Relaxed structures: I-43d Cu15Si4(110) on P6/mmm ZrB2(0001)

2 cells of Cu15Si4(110) on 15 of ZrB2(0001), with [1-11] along [5-4-10]; the film is strained by +1.0% and −1.0% in the plane and +0.2% along its normal. The learned potential PET-MAD placed the film on the substrate, for up to three pairs of terminations. DFT then relaxed up to 6 Å on each side of the interface, with the rest of the substrate held and the rest of the film rigid, and the same atoms of each slab alone.

The interface (120 B, 120 Cu, 32 Si and 60 Zr atoms), relaxed in r2SCAN+rVV10:
332
Lattice="-1.5823 8.2218 0 -15.8228 0 0 0 0 40.32" pbc="T T F"
B -14.241 0.911 6.856
B -11.076 0.911 6.856
B -7.912 0.911 6.856
B -4.747 0.911 6.856
B -1.583 0.911 6.856
B -15.821 1.825 6.855
B -12.656 1.825 6.855
B -9.492 1.825 6.855
B -6.327 1.825 6.855
B -3.162 1.825 6.855
B -15.823 3.652 6.856
B -12.659 3.652 6.856
B -9.494 3.652 6.856
B -6.33 3.652 6.856
B -3.165 3.652 6.856
B -14.238 4.566 6.855
B -11.074 4.566 6.855
B -7.909 4.566 6.855
B -4.745 4.566 6.855
B -1.58 4.566 6.855
B -14.241 6.392 6.856
B -11.076 6.392 6.856
B -7.912 6.392 6.856
B -4.747 6.392 6.856
B -1.583 6.392 6.856
B -15.821 7.306 6.855
B -12.656 7.306 6.855
B -9.492 7.306 6.855
B -6.327 7.306 6.855
B -3.162 7.306 6.855
Zr -14.241 2.739 8.49
Zr -11.076 2.739 8.49
Zr -7.912 2.739 8.49
Zr -4.747 2.739 8.49
Zr -1.583 2.739 8.49
Zr -15.823 5.479 8.49
Zr -12.659 5.479 8.49
Zr -9.494 5.479 8.49
Zr -6.33 5.479 8.49
Zr -3.165 5.479 8.49
Zr -14.241 8.22 8.49
Zr -11.076 8.22 8.49
Zr -7.912 8.22 8.49
Zr -4.747 8.22 8.49
Zr -1.583 8.22 8.49
B -14.241 0.913 10.277
B -11.076 0.913 10.277
B -7.911 0.913 10.277
B -4.747 0.913 10.277
B -1.582 0.913 10.277
B -15.823 1.826 10.278
B -12.658 1.826 10.278
B -9.494 1.826 10.278
B -6.329 1.826 10.278
B -3.165 1.826 10.278
B -15.823 3.653 10.277
B -12.658 3.653 10.277
B -9.494 3.653 10.277
B -6.329 3.653 10.277
B -3.165 3.653 10.277
B -14.241 4.566 10.278
B -11.076 4.566 10.278
B -7.912 4.566 10.278
B -4.747 4.566 10.278
B -1.582 4.566 10.278
B -14.241 6.394 10.277
B -11.076 6.394 10.277
B -7.911 6.394 10.277
B -4.747 6.394 10.277
B -1.582 6.394 10.277
B -15.823 7.307 10.278
B -12.658 7.307 10.278
B -9.494 7.307 10.278
B -6.329 7.307 10.278
B -3.165 7.307 10.278
Zr -12.658 0 12.042
Zr -9.494 0 12.042
Zr -6.329 0 12.042
Zr -3.165 0 12.042
Zr 0 0 12.042
Zr -14.241 2.741 12.042
Zr -11.076 2.741 12.042
Zr -7.911 2.741 12.042
Zr -4.747 2.741 12.042
Zr -1.582 2.741 12.042
Zr -15.823 5.481 12.042
Zr -12.658 5.481 12.042
Zr -9.494 5.481 12.042
Zr -6.329 5.481 12.042
Zr -3.165 5.481 12.042
B -14.241 0.913 13.816
B -11.076 0.913 13.816
B -7.911 0.913 13.816
B -4.747 0.913 13.816
B -1.582 0.913 13.816
B -15.823 1.827 13.816
B -12.658 1.827 13.816
B -9.494 1.827 13.816
B -6.329 1.827 13.816
B -3.165 1.827 13.816
B -15.823 3.654 13.816
B -12.658 3.654 13.816
B -9.494 3.654 13.816
B -6.329 3.654 13.816
B -3.165 3.654 13.816
B -14.241 4.568 13.816
B -11.076 4.568 13.816
B -7.911 4.568 13.816
B -4.747 4.568 13.816
B -1.582 4.568 13.816
B -14.241 6.395 13.816
B -11.076 6.395 13.816
B -7.911 6.395 13.816
B -4.747 6.395 13.816
B -1.582 6.395 13.816
B -15.823 7.308 13.816
B -12.658 7.308 13.816
B -9.494 7.308 13.816
B -6.329 7.308 13.816
B -3.165 7.308 13.816
Zr -3.167 0.001 15.582
Zr -0.008 0.003 15.579
Zr -14.239 2.745 15.581
Zr -11.069 2.746 15.59
Zr -7.911 2.745 15.589
Zr -4.744 2.737 15.582
Zr -1.582 2.739 15.579
Zr -15.821 5.483 15.58
Zr -12.655 5.486 15.591
Zr -9.492 5.476 15.596
Zr -6.333 5.48 15.585
Zr -3.166 5.481 15.58
Zr -14.241 8.219 15.582
Zr -11.079 8.219 15.587
Zr -7.911 8.218 15.585
B -14.249 0.912 17.334
B -15.837 1.833 17.347
B -12.652 1.821 17.345
B -6.328 1.831 17.346
B -3.148 3.638 17.346
B -4.755 4.567 17.337
B -1.57 4.556 17.348
B -1.582 6.396 17.339
B -11.086 0.908 17.363
B -7.914 0.922 17.35
B -4.732 0.907 17.356
B -1.597 0.923 17.38
B -9.487 1.835 17.365
B -3.151 1.817 17.383
B -15.827 3.662 17.357
B -12.642 3.669 17.359
B -9.481 3.663 17.395
B -6.333 3.656 17.375
B -14.235 4.585 17.358
B -11.066 4.576 17.388
B -7.911 4.565 17.398
B -14.241 6.399 17.379
B -11.079 6.386 17.38
B -7.908 6.378 17.375
B -4.758 6.407 17.365
B -15.829 7.306 17.35
B -12.675 7.302 17.383
B -9.499 7.3 17.36
B -6.32 7.299 17.374
B -3.185 7.323 17.354
Zr -9.5 0.006 19.037
Zr -6.33 0.003 19
Zr -0.026 0.003 19.037
Zr -14.22 2.742 18.976
Zr -4.725 2.742 19.028
Zr -3.164 5.463 18.961
Zr -12.759 0.022 19.122
Zr -11.07 2.719 19.066
Zr -15.844 5.508 19.099
Zr -6.294 5.454 19.142
Zr -3.195 0.002 19.211
Zr -7.874 2.703 19.159
Zr -1.532 2.757 19.182
Zr -12.643 5.46 19.153
Zr -9.495 5.541 19.164
Cu -4.037 4.378 21.085
Cu -2.565 6.641 21.139
Cu -11.141 0.247 21.165
Cu -14.86 1.407 21.162
Cu -5.419 1.369 21.16
Cu -9.559 2 21.247
Cu -14.769 3.976 21.218
Cu -14.057 6.368 21.233
Cu -7.882 0.217 21.282
Cu -8.311 4.462 21.349
Cu -7.231 6.942 21.284
Cu -12.536 2.526 21.392
Cu -1.474 0.644 21.492
Cu -3.044 2.367 21.524
Cu -10.71 4.22 21.503
Cu -1.484 4.579 21.532
Si -16.21 7.19 21.488
Cu -11.325 6.594 21.566
Cu -4.848 6.599 21.591
Si -7.296 2.442 22.076
Cu -6.1 4.548 22.198
Si -0.559 2.664 22.409
Cu -13.145 0.425 22.516
Si -12.798 4.723 22.464
Si -9.129 6.515 22.526
Si -3.824 0.401 22.556
Cu -15.283 5.254 23.17
Cu -6.283 0.498 23.27
Si -10.797 0.982 23.302
Cu -4.858 2.649 23.281
Si -3.589 4.858 23.273
Cu -15.514 0.612 23.394
Cu -9.39 2.916 23.403
Cu -1.879 6.457 23.423
Cu -13.318 6.911 23.432
Cu -14.122 2.839 23.464
Cu -6.546 6.738 23.654
Cu -7.976 4.817 23.798
Cu -8.596 0.3 23.878
Cu -2.08 1.493 23.902
Cu -10.767 5.46 23.87
Cu -11.711 3.098 24.082
Cu -1.399 4.12 24.138
Cu -4.187 7.174 24.129
Cu -7.194 2.603 24.447
Cu -15.764 7.158 24.544
Cu -5.487 4.763 24.673
Cu -12.612 0.895 24.766
Cu -4.203 0.786 24.961
Cu -12.95 5.022 24.954
Cu -8.878 6.629 25.078
Cu -15.888 2.314 25.171
Cu -3.425 3.28 25.194
Cu -11.954 7.498 25.225
Si -2.299 8.064 25.423
Cu -10.012 1.685 25.535
Si -9.469 4.036 25.493
Cu -2.907 5.673 25.585
Cu -15.263 4.711 25.665
Cu -6.544 0.571 25.765
Si -13.523 2.845 25.938
Si -6.373 6.886 26.01
Si -5.527 2.757 26.065
Si -14.118 6.906 26.059
Cu -14.446 0.581 26.365
Cu -7.325 4.692 26.365
Cu -2.074 1.654 26.528
Cu -10.777 5.765 26.528
Si -1.491 3.988 26.628
Si -10.193 8.099 26.628
Cu -7.94 2.37 26.869
Cu -11.317 3.38 26.857
Cu -16.643 6.481 26.869
Cu -4.197 7.49 26.857
Cu -12.124 0.988 27.056
Cu -5.004 5.099 27.056
Cu -4.788 0.886 27.389
Cu -13.491 4.997 27.389
Cu -15.318 2.672 27.555
Cu -8.198 6.783 27.555
Cu -3.642 3.143 27.716
Cu -12.345 7.254 27.716
Cu -0.597 0.203 27.892
Cu -9.299 4.314 27.892
Cu -9.833 1.388 28.052
Cu -2.713 5.498 28.052
Cu -5.975 2.928 28.397
Cu -14.677 7.039 28.397
Cu -7.242 0.738 28.524
Cu -15.944 4.848 28.524
Cu -12.999 2.898 28.563
Cu -5.878 7.009 28.563
Si -2.864 0.902 28.784
Si -11.567 5.013 28.784
Cu -1.528 2.848 28.857
Cu -10.23 6.959 28.857
Cu -14.283 0.872 29.035
Cu -7.163 4.983 29.035
Si -11.769 0.718 29.389
Si -8.23 2.795 29.45
Si -4.649 4.829 29.389
Si -16.932 6.906 29.45
Cu -10.737 2.954 29.691
Cu -3.617 7.064 29.691
Cu -5.085 0.874 29.877
Cu -13.787 4.985 29.877
Si -15.087 2.951 29.959
Si -7.966 7.062 29.959
Cu -0.663 0.786 30.303
Cu -3.667 2.838 30.291
Cu -9.366 4.897 30.303
Cu -12.37 6.949 30.291
Cu -9.582 0.94 30.477
Cu -2.462 5.051 30.477
Cu -6.221 3.496 30.786
Cu -14.924 7.607 30.786
Cu -12.857 2.165 30.902
Cu -5.737 6.276 30.902
Cu -7.215 1.145 30.972
Cu -15.917 5.256 30.972
Cu -3.028 0.589 31.163
Cu -11.731 4.7 31.163
Cu -1.228 2.986 31.254
Cu -9.931 7.097 31.254
Cu -8.472 3.056 32.001
Cu -17.175 7.167 32.001
Cu -14.924 1.4 32.108
Cu -7.803 5.511 32.108
Cu -11.418 0.325 32.16
Cu -14.289 3.77 32.164
Cu -4.297 4.436 32.16
Cu -7.169 7.881 32.164
Si -4.989 1.978 32.271
Si -13.691 6.089 32.271
Cu -10.791 2.635 32.496
Cu -3.671 6.746 32.496
Si -9.123 0.743 32.828
Si -1.255 0.782 32.817
Si -9.958 4.893 32.817
Si -2.002 4.854 32.828
Cu -2.866 2.562 33.019
Cu -11.569 6.673 33.019
Cu -6.392 3.815 33.228
Cu -15.094 7.926 33.228
Si -12.966 2.034 33.325
Si -5.846 6.145 33.325
Cu -6.965 1.388 33.396
Cu -15.668 5.499 33.396
Cu -3.595 0.218 33.481
Cu -16.301 3.05 33.515
Cu -12.297 4.329 33.481
Cu -9.181 7.161 33.515

The strained slab of I-43d Cu15Si4(110) alone (120 Cu and 32 Si atoms), relaxed in r2SCAN+rVV10:
152
Lattice="-1.5823 8.2218 0 -15.8228 0 0 0 0 25.92" pbc="T T F"
Cu -9.415 2.89 6.599
Cu -2.3 7.003 6.594
Cu -10.851 0.702 6.772
Cu -3.737 4.816 6.771
Cu -15.232 0.911 6.959
Cu -8.11 5.025 6.956
Cu -5.051 2.602 7.077
Cu -13.75 6.712 7.078
Cu -14.034 3.066 7.201
Cu -6.919 7.185 7.199
Cu -1.76 0.864 7.384
Cu -10.459 4.972 7.388
Cu -8.552 0.833 7.598
Cu -1.441 4.952 7.606
Cu -11.646 2.819 7.662
Cu -4.532 6.933 7.662
Si -7.32 2.923 7.771
Si -16.022 7.034 7.769
Cu -13.007 0.766 7.951
Cu -5.889 4.88 7.955
Si -16.188 2.739 8.218
Cu -2.823 2.958 8.16
Si -9.068 6.85 8.221
Cu -11.524 7.067 8.165
Si -3.951 0.76 8.283
Si -12.652 4.867 8.283
Cu -6.34 0.859 8.587
Cu -15.044 4.968 8.573
Cu -9.486 2.892 9.024
Cu -2.371 7.021 9.016
Si -10.787 0.877 9.116
Si -3.664 4.994 9.115
Cu -15.113 0.719 9.416
Cu -5.103 2.859 9.417
Cu -8.003 4.83 9.413
Cu -13.813 6.968 9.419
Cu -13.975 2.958 9.559
Cu -6.849 7.062 9.555
Cu -1.942 1.31 9.782
Cu -10.644 5.418 9.785
Cu -8.454 0.194 9.933
Cu -1.329 4.294 9.933
Cu -11.599 3.085 10.179
Cu -4.478 7.195 10.181
Cu -7.417 2.602 10.257
Cu -16.128 6.703 10.254
Cu -12.723 0.879 10.479
Cu -5.604 4.987 10.478
Cu -4.225 0.951 10.729
Cu -12.928 5.063 10.73
Cu -15.921 2.368 10.975
Cu -3.34 3.334 10.979
Cu -8.802 6.483 10.972
Cu -12.042 7.442 10.977
Cu -9.969 1.627 11.336
Si -9.408 3.97 11.265
Cu -2.841 5.74 11.332
Si -2.288 8.083 11.264
Cu -6.521 0.56 11.482
Cu -15.223 4.669 11.483
Si -5.571 2.809 11.836
Si -14.277 6.92 11.835
Si -13.491 2.819 11.859
Si -6.372 6.931 11.858
Cu -14.444 0.562 12.163
Cu -7.324 4.673 12.163
Cu -2.073 1.635 12.326
Cu -10.775 5.746 12.326
Si -1.489 3.97 12.426
Si -10.192 8.081 12.426
Cu -7.939 2.352 12.667
Cu -11.316 3.361 12.655
Cu -16.641 6.463 12.667
Cu -4.196 7.472 12.655
Cu -12.122 0.969 12.854
Cu -5.002 5.08 12.854
Cu -4.787 0.867 13.187
Cu -13.489 4.978 13.187
Cu -15.317 2.654 13.353
Cu -8.197 6.764 13.353
Cu -3.641 3.124 13.514
Cu -12.343 7.235 13.514
Cu -0.595 0.184 13.69
Cu -9.298 4.295 13.69
Cu -9.832 1.369 13.85
Cu -2.712 5.48 13.85
Cu -5.973 2.909 14.195
Cu -14.676 7.02 14.195
Cu -7.241 0.719 14.322
Cu -15.943 4.83 14.322
Cu -12.997 2.879 14.361
Cu -5.877 6.99 14.361
Si -2.863 0.883 14.582
Si -11.566 4.994 14.582
Cu -1.527 2.829 14.655
Cu -10.229 6.94 14.655
Cu -14.282 0.853 14.833
Cu -7.162 4.964 14.833
Si -11.768 0.7 15.187
Si -8.228 2.776 15.247
Si -4.647 4.811 15.187
Si -16.931 6.887 15.247
Cu -10.736 2.935 15.489
Cu -3.615 7.046 15.489
Cu -5.083 0.855 15.675
Cu -13.786 4.966 15.675
Si -15.085 2.933 15.757
Si -7.965 7.043 15.757
Cu -0.662 0.767 16.101
Cu -3.666 2.819 16.089
Cu -9.365 4.878 16.101
Cu -12.368 6.93 16.089
Cu -9.581 0.921 16.275
Cu -2.46 5.032 16.275
Cu -6.22 3.477 16.584
Cu -14.922 7.588 16.584
Cu -12.855 2.146 16.7
Cu -5.735 6.257 16.7
Cu -7.213 1.127 16.77
Cu -15.916 5.238 16.77
Cu -3.027 0.57 16.961
Cu -11.729 4.681 16.961
Cu -1.227 2.968 17.052
Cu -9.929 7.078 17.052
Cu -8.471 3.037 17.799
Cu -17.173 7.148 17.799
Cu -14.922 1.381 17.906
Cu -7.802 5.492 17.906
Cu -11.416 0.306 17.958
Cu -14.288 3.751 17.962
Cu -4.296 4.417 17.958
Cu -7.167 7.862 17.962
Si -4.987 1.96 18.069
Si -13.69 6.071 18.069
Cu -10.79 2.616 18.294
Cu -3.67 6.727 18.294
Si -9.121 0.724 18.625
Si -1.254 0.763 18.615
Si -2.001 4.835 18.625
Si -9.956 4.874 18.615
Cu -2.865 2.544 18.817
Cu -11.567 6.655 18.817
Cu -6.39 3.796 19.026
Cu -15.093 7.907 19.026
Si -12.965 2.015 19.122
Si -5.844 6.126 19.122
Cu -6.963 1.369 19.194
Cu -15.666 5.48 19.194
Cu -3.593 0.2 19.279
Cu -16.3 3.032 19.313
Cu -12.296 4.311 19.279
Cu -9.18 7.143 19.313

The interface (120 B, 120 Cu, 32 Si and 60 Zr atoms), relaxed in r2SCAN+rVV10:
332
Lattice="-1.5823 8.2218 0 -15.8228 0 0 0 0 40.32" pbc="T T F"
B -14.241 0.911 6.735
B -11.076 0.911 6.735
B -7.912 0.911 6.735
B -4.747 0.911 6.735
B -1.583 0.911 6.735
B -15.821 1.825 6.734
B -12.656 1.825 6.734
B -9.492 1.825 6.734
B -6.327 1.825 6.734
B -3.162 1.825 6.734
B -15.823 3.652 6.735
B -12.659 3.652 6.735
B -9.494 3.652 6.735
B -6.33 3.652 6.735
B -3.165 3.652 6.735
B -14.238 4.566 6.734
B -11.074 4.566 6.734
B -7.909 4.566 6.734
B -4.745 4.566 6.734
B -1.58 4.566 6.734
B -14.241 6.392 6.735
B -11.076 6.392 6.735
B -7.912 6.392 6.735
B -4.747 6.392 6.735
B -1.583 6.392 6.735
B -15.821 7.306 6.734
B -12.656 7.306 6.734
B -9.492 7.306 6.734
B -6.327 7.306 6.734
B -3.162 7.306 6.734
Zr -14.241 2.739 8.369
Zr -11.076 2.739 8.369
Zr -7.912 2.739 8.369
Zr -4.747 2.739 8.369
Zr -1.583 2.739 8.369
Zr -15.823 5.479 8.369
Zr -12.659 5.479 8.369
Zr -9.494 5.479 8.369
Zr -6.33 5.479 8.369
Zr -3.165 5.479 8.369
Zr -14.241 8.22 8.369
Zr -11.076 8.22 8.369
Zr -7.912 8.22 8.369
Zr -4.747 8.22 8.369
Zr -1.583 8.22 8.369
B -14.241 0.913 10.156
B -11.076 0.913 10.156
B -7.911 0.913 10.156
B -4.747 0.913 10.156
B -1.582 0.913 10.156
B -15.823 1.826 10.157
B -12.658 1.826 10.157
B -9.494 1.826 10.157
B -6.329 1.826 10.157
B -3.165 1.826 10.157
B -15.823 3.653 10.156
B -12.658 3.653 10.156
B -9.494 3.653 10.156
B -6.329 3.653 10.156
B -3.165 3.653 10.156
B -14.241 4.566 10.157
B -11.076 4.566 10.157
B -7.912 4.566 10.157
B -4.747 4.566 10.157
B -1.582 4.566 10.157
B -14.241 6.394 10.156
B -11.076 6.394 10.156
B -7.911 6.394 10.156
B -4.747 6.394 10.156
B -1.582 6.394 10.156
B -15.823 7.307 10.157
B -12.658 7.307 10.157
B -9.494 7.307 10.157
B -6.329 7.307 10.157
B -3.165 7.307 10.157
Zr -12.658 0 11.921
Zr -9.494 0 11.921
Zr -6.329 0 11.921
Zr -3.165 0 11.921
Zr 0 0 11.921
Zr -14.241 2.741 11.921
Zr -11.076 2.741 11.921
Zr -7.911 2.741 11.921
Zr -4.747 2.741 11.921
Zr -1.582 2.741 11.921
Zr -15.823 5.481 11.921
Zr -12.658 5.481 11.921
Zr -9.494 5.481 11.921
Zr -6.329 5.481 11.921
Zr -3.165 5.481 11.921
B -14.241 0.913 13.695
B -11.076 0.913 13.695
B -7.911 0.913 13.695
B -4.747 0.913 13.695
B -1.582 0.913 13.695
B -15.823 1.827 13.695
B -12.658 1.827 13.695
B -9.494 1.827 13.695
B -6.329 1.827 13.695
B -3.165 1.827 13.695
B -15.823 3.654 13.695
B -12.658 3.654 13.695
B -9.494 3.654 13.695
B -6.329 3.654 13.695
B -3.165 3.654 13.695
B -14.241 4.568 13.695
B -11.076 4.568 13.695
B -7.911 4.568 13.695
B -4.747 4.568 13.695
B -1.582 4.568 13.695
B -14.241 6.395 13.695
B -11.076 6.395 13.695
B -7.911 6.395 13.695
B -4.747 6.395 13.695
B -1.582 6.395 13.695
B -15.823 7.308 13.695
B -12.658 7.308 13.695
B -9.494 7.308 13.695
B -6.329 7.308 13.695
B -3.165 7.308 13.695
Zr -14.237 2.744 15.445
Zr -1.586 2.737 15.45
Zr -15.821 5.476 15.442
Zr -14.234 8.221 15.447
Zr -1.582 8.213 15.443
Zr -9.487 0.012 15.471
Zr -6.327 0.001 15.485
Zr -11.071 2.75 15.464
Zr -7.912 2.75 15.482
Zr -4.755 2.735 15.478
Zr -12.654 5.489 15.457
Zr -9.488 5.487 15.484
Zr -6.336 5.483 15.487
Zr -3.17 5.472 15.459
Zr -4.755 8.215 15.469
B -14.225 0.908 17.178
B -11.091 0.933 17.229
B -1.578 0.91 17.207
B -15.818 1.826 17.182
B -12.661 1.826 17.208
B -3.154 1.811 17.239
B -3.156 3.643 17.229
B -15.819 3.664 17.209
B -12.663 3.663 17.209
B -14.249 4.573 17.218
B -11.079 4.581 17.246
B -1.564 4.558 17.212
B -14.248 6.391 17.213
B -11.081 6.414 17.238
B -1.564 6.367 17.206
B -15.805 7.277 17.196
B -12.669 7.318 17.222
B -3.166 7.294 17.208
B -7.911 0.937 17.267
B -4.741 0.893 17.276
B -6.333 1.827 17.278
B -9.502 1.861 17.259
B -9.497 3.674 17.286
B -6.335 3.657 17.288
B -7.916 4.578 17.293
B -4.756 4.562 17.254
B -7.908 6.404 17.302
B -4.753 6.389 17.261
B -9.496 7.331 17.276
B -6.329 7.301 17.301
Zr -17.356 8.207 18.8
Zr -9.536 0.071 18.926
Zr -14.253 2.714 18.874
Zr -1.535 2.749 18.925
Zr -12.675 5.485 18.905
Zr -3.14 5.465 18.886
Zr -14.273 8.197 18.943
Zr -6.363 0.042 19.05
Zr -4.712 2.705 18.956
Zr -11.191 2.757 18.974
Zr -9.54 5.533 19.005
Zr -4.65 8.22 19.007
Zr -7.899 2.735 19.061
Zr -15.808 5.465 19.054
Zr -6.311 5.452 19.073
Cu -2.663 6.954 21.001
Si -0.492 1.133 21.07
Cu -2.958 2.27 21.141
Cu -9.739 2.531 21.089
Cu -15.586 3.423 21.081
Cu -13.381 4.199 21.147
Cu -11.671 6.82 21.064
Cu -4.54 0.42 21.19
Cu -4.174 4.466 21.18
Si -8.459 4.559 21.224
Cu -7.469 6.671 21.243
Cu -16.164 7.363 21.229
Cu -11.384 0.677 21.27
Cu -13.832 1.471 21.318
Si -13.993 6.539 21.286
Si -8.549 0.534 21.404
Cu -10.91 4.623 21.425
Si -1.766 4.635 21.36
Si -5.584 2.489 21.506
Si -5.017 6.599 21.493
Si -11.998 2.705 22.218
Cu -7.741 2.615 22.411
Cu -6.369 4.724 22.367
Cu -9.614 6.599 22.393
Cu -2.285 0.267 22.468
Cu -6.549 0.479 22.632
Cu -15.611 5.26 22.685
Cu -1.051 2.546 22.815
Cu -3.487 3.402 23.215
Cu -2.838 6.085 23.194
Cu -12.266 7.653 23.24
Cu -15.721 0.324 23.262
Cu -13.101 5.331 23.34
Cu -14.771 7.528 23.345
Cu -9.98 1.939 23.365
Cu -14.163 2.927 23.426
Cu -9.104 4.457 23.51
Cu -4.311 1.05 23.55
Cu -6.682 6.901 23.615
Cu -5.807 2.894 23.971
Cu -8.503 0.152 24.128
Cu -12.135 1.316 24.22
Cu -4.878 5.228 24.247
Cu -1.517 4.325 24.276
Si -10.934 5.987 24.416
Cu -11.505 3.681 24.46
Si -2.238 1.72 24.581
Cu -16.638 6.612 24.712
Cu -4.374 7.583 24.663
Cu -8.067 2.502 24.898
Si -14.953 4.783 24.978
Si -7.077 4.76 24.996
Si -6.233 0.648 25.053
Si -14.198 0.694 25.064
Cu -8.742 6.6 25.148
Cu -15.889 2.52 25.255
Cu -3.57 3.568 25.628
Cu -12.171 7.771 25.627
Si -10.143 1.848 25.704
Si -2.933 5.904 25.654
Cu -0.674 0.185 25.794
Cu -9.434 4.375 25.911
Cu -12.802 5.363 25.864
Cu -4.084 1.178 25.982
Cu -13.586 2.934 25.988
Cu -6.516 7.003 26.09
Cu -6.245 2.834 26.412
Cu -14.948 6.945 26.412
Cu -8.073 0.51 26.578
Cu -0.952 4.621 26.578
Cu -12.219 0.981 26.739
Cu -5.099 5.091 26.739
Cu -2.054 2.152 26.915
Cu -10.756 6.263 26.915
Cu -11.29 3.336 27.075
Cu -4.17 7.447 27.075
Cu -14.552 0.766 27.42
Cu -7.431 4.877 27.42
Cu -5.744 0.727 27.594
Cu -8.695 2.683 27.602
Cu -14.447 4.838 27.594
Cu -1.574 6.794 27.602
Si -4.32 2.838 27.848
Si -13.023 6.949 27.848
Cu -10.109 0.706 27.95
Cu -2.989 4.817 27.95
Cu -15.743 2.827 28.102
Cu -8.623 6.938 28.102
Si -0.98 0.615 28.437
Si -13.243 2.67 28.448
Si -9.683 4.726 28.437
Si -6.122 6.781 28.448
Cu -3.475 0.777 28.781
Cu -12.177 4.888 28.781
Cu -6.525 2.758 28.913
Cu -15.228 6.869 28.913
Si -7.884 0.788 28.992
Si -16.586 4.899 28.992
Cu -12.221 0.611 29.277
Cu -2.22 2.815 29.28
Cu -5.101 4.722 29.277
Cu -10.922 6.926 29.28
Cu -10.995 2.837 29.511
Cu -3.875 6.948 29.511
Cu -14.881 1.294 29.798
Cu -7.761 5.405 29.798
Cu -5.568 0.124 29.992
Cu -14.271 4.234 29.992
Cu -8.661 3.077 30.085
Cu -1.541 7.188 30.085
Cu -4.479 2.547 30.322
Cu -13.182 6.658 30.322
Cu -9.777 0.811 30.459
Cu -2.656 4.922 30.459
Cu -1.391 0.908 30.701
Cu -10.094 5.019 30.701
Cu -12.97 2.287 30.873
Cu -16.311 3.257 30.884
Cu -5.849 6.398 30.873
Cu -9.19 7.368 30.884
Si -6.529 3.889 31.146
Si -15.232 8 31.146
Cu -7.122 1.566 31.203
Cu -15.825 5.676 31.203
Cu -3.6 0.439 31.666
Cu -12.303 4.55 31.666
Si -10.673 2.737 31.947
Si -3.552 6.848 31.947
Si -2.692 2.773 32.019
Si -11.395 6.884 32.019
Cu -11.573 0.441 32.09
Cu -4.453 4.552 32.09
Cu -15 1.562 32.348
Cu -7.88 5.673 32.348
Si -14.465 3.951 32.483
Si -7.345 8.062 32.483
Cu -8.492 3.269 32.596
Cu -17.194 7.38 32.596
Cu -4.991 2.175 32.672
Cu -13.694 6.286 32.672
Cu -9.313 0.955 32.857
Cu -2.193 5.066 32.857
Cu -1.533 0.859 33.056
Cu -10.236 4.97 33.056
Cu -12.749 2.398 33.211
Cu -5.629 6.509 33.211
Cu -0.728 3.202 33.337
Cu -9.431 7.313 33.337
Cu -6.39 4.036 33.502
Cu -15.093 8.147 33.502
Cu -7.086 1.486 33.654
Cu -15.789 5.597 33.654
